Relaxed surfaces of AgCu3F4S4Ba4 (P4/nmm)

Miller indices refer to the conventional cell with roughly a = 4.1 Å, c = 36.4 Å. A slab's termination, or an adsorbate's site, needn't be the most stable one. Unless it was free, the lattice is the bulk crystal's, which may come from another functional.

A (108) slab (8 Ag, 32 Ba, 24 Cu, 32 F and 32 S atoms), relaxed in r2SCAN:
128
Lattice="4.1331 0 0 0 49.3159 0 0 0 26.8842" pbc="T T F"
F 3.1 22.948 7.845
F 3.1 10.833 7.983
F 3.1 35.82 8.143
F 3.1 47.991 8.067
Cu 3.1 4.726 8.42
Cu 3.1 16.881 8.413
Ag 3.1 29.317 8.377
Ba 3.1 8.265 8.476
Ba 3.1 20.42 8.478
S 3.1 26.704 8.455
Cu 3.1 41.878 8.513
S 1.033 5.767 8.571
S 1.033 17.935 8.595
Ba 3.1 33.232 8.641
Ba 3.1 45.423 8.561
S 1.033 42.922 8.667
Cu 1.033 15.545 8.84
Cu 1.033 3.389 8.86
S 3.1 14.543 8.924
Ba 1.033 24.225 8.866
S 1.033 30.76 8.912
S 3.1 2.39 9.01
Cu 1.033 40.542 8.953
Ba 1.033 12.054 9.092
S 3.1 39.541 9.091
Ba 1.033 37.042 9.242
Ba 1.033 49.216 9.176
F 1.033 9.396 9.437
F 1.033 21.58 9.422
F 1.033 46.554 9.52
Ag 1.033 27.788 9.577
F 1.033 34.39 9.591
F 3.1 7.835 10.937
F 3.1 20.063 10.966
F 3.1 44.998 11.023
Ag 3.1 26.468 11.108
F 3.1 32.902 11.12
Cu 3.1 13.966 11.243
Cu 3.1 1.799 11.329
Cu 3.1 38.965 11.406
S 3.1 23.806 11.504
Ba 3.1 5.226 11.58
Ba 3.1 17.414 11.56
S 3.1 11.624 11.695
Ba 3.1 30.316 11.66
Ba 3.1 42.392 11.669
S 3.1 48.776 11.774
S 3.1 36.634 11.866
Ba 1.033 9.07 12.105
Ba 1.033 21.281 12.105
S 1.033 2.742 12.236
S 1.033 14.915 12.151
Ba 1.033 46.232 12.187
S 1.033 27.787 12.29
Ba 1.033 34.111 12.267
S 1.033 39.917 12.323
F 1.033 6.455 12.572
Cu 1.033 12.587 12.626
F 1.033 18.667 12.561
Cu 1.033 0.424 12.727
Ag 1.033 25.093 12.661
F 1.033 31.487 12.721
F 1.033 43.622 12.665
Cu 1.033 37.603 12.795
Cu 3.1 11.149 14.089
F 3.1 5.13 14.219
F 3.1 17.265 14.163
Ag 3.1 23.658 14.223
Cu 3.1 48.328 14.157
F 3.1 30.084 14.323
Cu 3.1 36.164 14.258
F 3.1 42.297 14.312
S 3.1 8.834 14.561
Ba 3.1 14.64 14.617
S 3.1 20.965 14.594
S 3.1 46.01 14.648
Ba 3.1 2.52 14.697
S 3.1 33.837 14.733
Ba 3.1 27.47 14.779
Ba 3.1 39.682 14.779
S 1.033 12.118 15.019
S 1.033 49.291 15.11
Ba 1.033 6.359 15.216
Ba 1.033 18.436 15.224
S 1.033 37.128 15.189
Ba 1.033 31.337 15.325
Ba 1.033 43.526 15.305
S 1.033 24.946 15.381
Cu 1.033 9.786 15.478
Cu 1.033 34.785 15.641
Cu 1.033 46.952 15.555
F 1.033 15.85 15.764
Ag 1.033 22.284 15.776
F 1.033 3.754 15.862
F 1.033 28.688 15.918
F 1.033 40.916 15.947
F 3.1 14.361 17.293
Ag 3.1 20.964 17.308
F 3.1 2.198 17.364
F 3.1 39.355 17.447
F 3.1 27.171 17.462
Ba 3.1 11.709 17.643
Ba 3.1 48.851 17.708
S 1.033 9.211 17.794
Ba 3.1 36.697 17.793
Cu 3.1 8.21 17.931
S 1.033 46.361 17.874
S 3.1 17.991 17.972
Ba 3.1 24.527 18.019
Cu 3.1 33.206 18.044
S 1.033 34.209 17.96
Cu 3.1 45.362 18.025
S 3.1 5.83 18.217
Ba 1.033 15.519 18.243
Ba 1.033 3.328 18.324
S 3.1 30.816 18.289
S 3.1 42.984 18.313
Cu 1.033 6.873 18.371
S 1.033 22.047 18.429
Ba 1.033 28.332 18.406
Ba 1.033 40.487 18.408
Ag 1.033 19.434 18.508
Cu 1.033 31.87 18.471
Cu 1.033 44.025 18.464
F 1.033 12.931 18.741
F 1.033 0.76 18.818
F 1.033 37.918 18.901
F 1.033 25.803 19.04

A (104) slab (6 Ag, 24 Ba, 18 Cu, 24 F and 24 S atoms), relaxed in r2SCAN:
96
Lattice="4.1331 0 0 0 40.1509 0 0 0 26.6231" pbc="T T F"
S 3.1 30.492 7.936
S 3.1 1.258 8.329
F 3.1 7.049 8.449
S 3.1 11.132 8.37
S 3.1 20.984 8.419
F 3.1 37.319 8.424
F 3.1 16.917 8.487
F 3.1 26.68 8.481
Ag 1.033 31.642 8.644
Ba 1.033 28.191 8.99
Ba 1.033 38.753 9.026
Ba 1.033 8.458 9.051
Ba 1.033 18.332 9.08
Cu 1.033 1.769 9.202
Cu 1.033 11.636 9.247
Cu 1.033 21.503 9.298
Ba 3.1 4.645 9.739
Ba 3.1 34.961 9.733
Ba 3.1 14.518 9.779
Ba 3.1 24.439 9.846
F 1.033 6.113 10.248
F 1.033 36.405 10.233
F 1.033 15.989 10.289
F 1.033 25.882 10.38
Ag 3.1 31.113 10.511
Cu 3.1 1.038 10.602
Cu 3.1 10.905 10.638
Cu 3.1 20.769 10.68
S 1.033 32.881 11.046
S 1.033 2.683 11.29
S 1.033 12.56 11.334
S 1.033 22.438 11.378
S 3.1 28.756 11.702
S 3.1 39.329 11.839
S 3.1 9.062 11.894
S 3.1 18.94 11.953
Cu 1.033 0.504 12.201
F 3.1 5.316 12.216
Cu 1.033 10.378 12.236
F 3.1 35.558 12.183
F 3.1 15.192 12.256
Cu 1.033 20.255 12.271
F 3.1 25.116 12.358
Ag 1.033 30.37 12.353
Ba 1.033 6.763 12.9
Ba 1.033 16.637 12.938
Ba 1.033 37.038 12.882
Ba 1.033 26.573 13.002
Ba 3.1 33.307 13.621
Ba 3.1 3.092 13.685
Ba 3.1 12.966 13.724
Ba 3.1 22.841 13.741
Ag 3.1 29.51 14.27
F 1.033 34.764 14.265
F 1.033 4.537 14.367
Cu 3.1 9.35 14.387
F 1.033 14.413 14.407
Cu 3.1 19.225 14.422
F 1.033 24.322 14.44
Cu 3.1 39.624 14.352
S 1.033 0.789 14.67
S 1.033 10.666 14.729
S 1.033 20.551 14.784
S 1.033 31.123 14.922
S 3.1 37.441 15.245
S 3.1 7.169 15.29
S 3.1 17.046 15.333
S 3.1 26.999 15.578
Cu 1.033 39.111 15.943
Cu 1.033 8.823 15.985
Cu 1.033 18.691 16.021
Ag 1.033 28.767 16.112
F 3.1 33.997 16.243
F 3.1 3.74 16.334
F 3.1 13.616 16.375
F 3.1 23.475 16.39
Ba 1.033 5.21 16.844
Ba 1.033 35.441 16.777
Ba 1.033 15.084 16.884
Ba 1.033 24.919 16.89
Cu 3.1 38.377 17.326
Cu 3.1 8.093 17.376
Cu 3.1 17.959 17.421
Ba 3.1 1.397 17.543
Ba 3.1 11.271 17.573
Ba 3.1 21.127 17.597
Ba 3.1 31.689 17.633
Ag 3.1 28.238 17.98
F 1.033 2.812 18.136
F 1.033 33.2 18.142
F 1.033 12.679 18.174
F 1.033 22.561 18.199
S 1.033 38.896 18.204
S 1.033 8.597 18.253
S 1.033 18.471 18.294
S 1.033 29.388 18.687

A (100) slab (6 Ag, 24 Ba, 18 Cu, 24 F and 24 S atoms), relaxed in r2SCAN with the first 32 atoms held:
96
Lattice="4.1331 0 0 0 36.5892 0 0 0 26.1328" pbc="T T F"
Ag 3.1 0 12.033
Ba 1.033 3.227 12.033
F 3.1 4.836 12.033
S 1.033 8.041 12.033
Cu 3.1 9.321 12.033
Ba 1.033 12.201 12.033
F 3.1 13.808 12.033
S 1.033 17.015 12.033
Cu 3.1 18.295 12.033
Ba 1.033 21.174 12.033
F 3.1 22.781 12.033
S 1.033 25.988 12.033
Cu 3.1 27.268 12.033
Ba 1.033 30.147 12.033
F 3.1 31.753 12.033
S 1.033 34.881 12.033
Ag 1.033 0 14.1
S 3.1 1.708 14.1
F 1.033 4.836 14.1
Ba 3.1 6.442 14.1
Cu 1.033 9.321 14.1
S 3.1 10.601 14.1
F 1.033 13.808 14.1
Ba 3.1 15.415 14.1
Cu 1.033 18.295 14.1
S 3.1 19.575 14.1
F 1.033 22.781 14.1
Ba 3.1 24.388 14.1
Cu 1.033 27.268 14.1
S 3.1 28.548 14.1
F 1.033 31.753 14.1
Ba 3.1 33.362 14.1
F 3.1 4.402 7.665
F 3.1 13.314 7.671
F 3.1 22.281 7.67
F 3.1 31.271 7.683
S 1.033 35.071 7.797
Ba 1.033 2.987 7.92
S 1.033 8.389 7.925
Ba 1.033 11.892 7.937
S 1.033 17.367 7.919
Ba 1.033 20.858 7.94
S 1.033 26.337 7.924
Ba 1.033 29.871 7.957
Ag 3.1 36.344 8.103
Cu 3.1 9.169 8.514
Cu 3.1 18.136 8.521
Cu 3.1 27.112 8.519
Ba 3.1 6.266 9.748
Ba 3.1 15.204 9.721
Ba 3.1 24.176 9.71
Ba 3.1 33.226 9.672
F 1.033 4.725 9.788
F 1.033 13.698 9.784
F 1.033 22.671 9.783
F 1.033 31.677 9.797
S 3.1 1.774 9.922
Ag 1.033 36.471 10.034
Cu 1.033 9.116 10.092
S 3.1 10.816 10.111
Cu 1.033 18.075 10.089
S 3.1 19.788 10.118
Cu 1.033 27.057 10.089
S 3.1 28.758 10.123
S 1.033 7.832 16.009
Cu 3.1 9.532 16.043
S 1.033 16.801 16.015
Cu 3.1 18.515 16.044
S 1.033 25.773 16.021
Cu 3.1 27.474 16.041
Ag 3.1 0.118 16.099
S 1.033 34.815 16.211
F 3.1 4.913 16.336
F 3.1 13.919 16.349
F 3.1 22.891 16.348
F 3.1 31.864 16.345
Ba 1.033 12.413 16.423
Ba 1.033 21.385 16.412
Ba 1.033 30.323 16.385
Ba 1.033 3.363 16.461
Cu 1.033 9.477 17.614
Cu 1.033 18.453 17.612
Cu 1.033 27.42 17.618
Ag 1.033 0.245 18.03
Ba 3.1 6.719 18.176
S 3.1 10.253 18.209
Ba 3.1 15.732 18.193
S 3.1 19.222 18.214
Ba 3.1 24.697 18.195
S 3.1 28.2 18.208
Ba 3.1 33.602 18.213
S 3.1 1.518 18.336
F 1.033 5.318 18.45
F 1.033 14.309 18.463
F 1.033 23.275 18.462
F 1.033 32.187 18.468

A (118) slab (10 Ag, 40 Ba, 30 Cu, 40 F and 40 S atoms), relaxed in r2SCAN with the first 42 atoms held:
160
Lattice="5.8451 0 0 0 43.4213 0 0 0 26.9225" pbc="T T F"
Ba 0 1.626 11.411
S 2.923 17.965 11.447
S 2.923 7.256 11.541
Ba 0 34.338 11.505
S 2.923 39.969 11.634
S 0 20.122 12.825
S 0 9.413 12.919
Ba 2.923 15.043 13.048
Ba 2.923 25.753 12.955
S 0 42.126 13.013
Ba 2.923 4.335 13.142
S 0 31.485 13.15
Ba 2.923 37.048 13.236
F 1.461 23.61 13.32
F 4.384 23.61 13.32
F 1.461 12.902 13.414
F 4.384 12.902 13.414
Cu 1.461 18.256 13.367
Cu 4.384 18.256 13.367
F 1.461 2.193 13.508
F 4.384 2.193 13.508
Cu 1.461 7.548 13.461
Cu 4.384 7.548 13.461
Ag 1.461 29.258 13.461
Ag 4.384 29.258 13.461
F 1.461 34.907 13.602
F 4.384 34.907 13.602
Cu 1.461 40.26 13.555
Cu 4.384 40.26 13.555
Ba 2.923 21.469 13.686
Ba 2.923 10.761 13.78
S 0 27.032 13.773
Ba 2.923 0.052 13.874
S 0 16.391 13.91
S 0 5.682 14.003
Ba 2.923 32.764 13.967
S 0 38.395 14.097
S 2.923 18.548 15.288
S 2.923 7.84 15.382
Ba 0 24.179 15.418
Ba 0 13.469 15.511
S 2.923 40.552 15.476
S 0 12.315 8.14
S 0 23.068 8.051
Ba 2.923 28.974 8.1
S 0 1.598 8.19
S 0 34.596 8.162
Ba 2.923 7.474 8.349
Ba 2.923 18.195 8.252
F 1.561 26.912 8.299
F 4.284 26.912 8.299
F 1.563 16.118 8.422
F 4.282 16.118 8.422
Ba 2.923 40.251 8.425
F 1.562 5.393 8.522
F 4.283 5.393 8.522
Ba 2.923 24.669 8.619
F 1.559 38.187 8.615
F 4.286 38.187 8.615
Ba 2.923 13.9 8.713
S 0 30.273 8.687
Ag 1.401 32.594 8.711
Ag 4.444 32.594 8.711
Ba 2.923 3.187 8.8
S 0 19.346 8.934
Cu 1.247 21.382 8.914
Cu 4.598 21.382 8.914
Ba 2.923 36.012 8.879
S 0 8.603 9.03
Cu 1.248 10.639 9.007
Cu 4.597 10.639 9.007
S 0 41.332 9.126
Cu 1.255 43.353 9.058
Cu 4.59 43.353 9.058
Ba 0 27.29 10.3
Ba 0 16.493 10.42
S 2.923 21.587 10.38
S 2.923 0.124 10.541
Ba 0 5.757 10.523
S 2.923 10.847 10.474
Ba 0 38.492 10.623
S 2.923 32.996 10.705
F 1.51 25.217 10.79
F 4.335 25.217 10.79
F 1.522 14.445 10.899
F 4.323 14.445 10.899
F 1.517 3.696 10.986
F 4.328 3.696 10.986
Cu 1.347 8.997 11.047
Cu 4.498 8.997 11.047
Cu 1.353 19.724 10.952
Cu 4.492 19.724 10.952
Ag 1.422 30.774 10.977
Ag 4.423 30.774 10.977
F 1.509 36.43 11.091
F 4.336 36.43 11.091
Cu 1.35 41.712 11.14
Cu 4.495 41.712 11.14
Ba 0 23.149 11.271
S 2.923 28.617 11.261
Ba 0 12.402 11.371
Ba 0 2.694 15.552
S 2.923 29.9 15.662
Ba 0 35.367 15.652
Cu 1.35 16.805 15.782
Cu 4.495 16.805 15.782
F 1.509 22.087 15.831
F 4.336 22.087 15.831
Cu 1.347 6.098 15.876
Cu 4.498 6.098 15.876
F 1.517 11.399 15.936
F 4.328 11.399 15.936
Ag 1.422 27.743 15.945
Ag 4.423 27.743 15.945
F 1.522 0.651 16.024
F 4.323 0.651 16.024
Cu 1.353 38.793 15.97
Cu 4.492 38.793 15.97
F 1.51 33.3 16.132
F 4.335 33.3 16.132
S 2.923 25.521 16.218
Ba 0 20.025 16.299
S 2.923 4.248 16.449
Ba 0 9.339 16.4
S 2.923 14.971 16.381
S 2.923 36.93 16.542
Ba 0 42.024 16.503
Ba 0 31.227 16.623
S 0 17.185 17.796
Cu 1.248 4.457 17.916
Cu 4.597 4.457 17.916
S 0 6.492 17.893
Cu 1.255 15.164 17.865
Cu 4.59 15.164 17.865
Ba 2.923 22.505 18.044
Cu 1.247 37.135 18.009
Cu 4.598 37.135 18.009
S 0 39.171 17.989
Ba 2.923 11.908 18.123
Ba 2.923 1.195 18.21
Ag 1.401 25.923 18.212
Ag 4.444 25.923 18.212
S 0 28.244 18.236
F 1.559 20.33 18.307
F 4.286 20.33 18.307
Ba 2.923 33.848 18.304
F 1.562 9.702 18.401
F 4.283 9.702 18.401
Ba 2.923 18.266 18.497
F 1.563 42.399 18.5
F 4.282 42.399 18.5
Ba 2.923 7.622 18.574
F 1.561 31.605 18.623
F 4.284 31.605 18.623
S 0 13.498 18.732
Ba 2.923 40.322 18.67
S 0 2.781 18.782
S 0 23.92 18.761
Ba 2.923 29.543 18.823
S 0 35.448 18.871
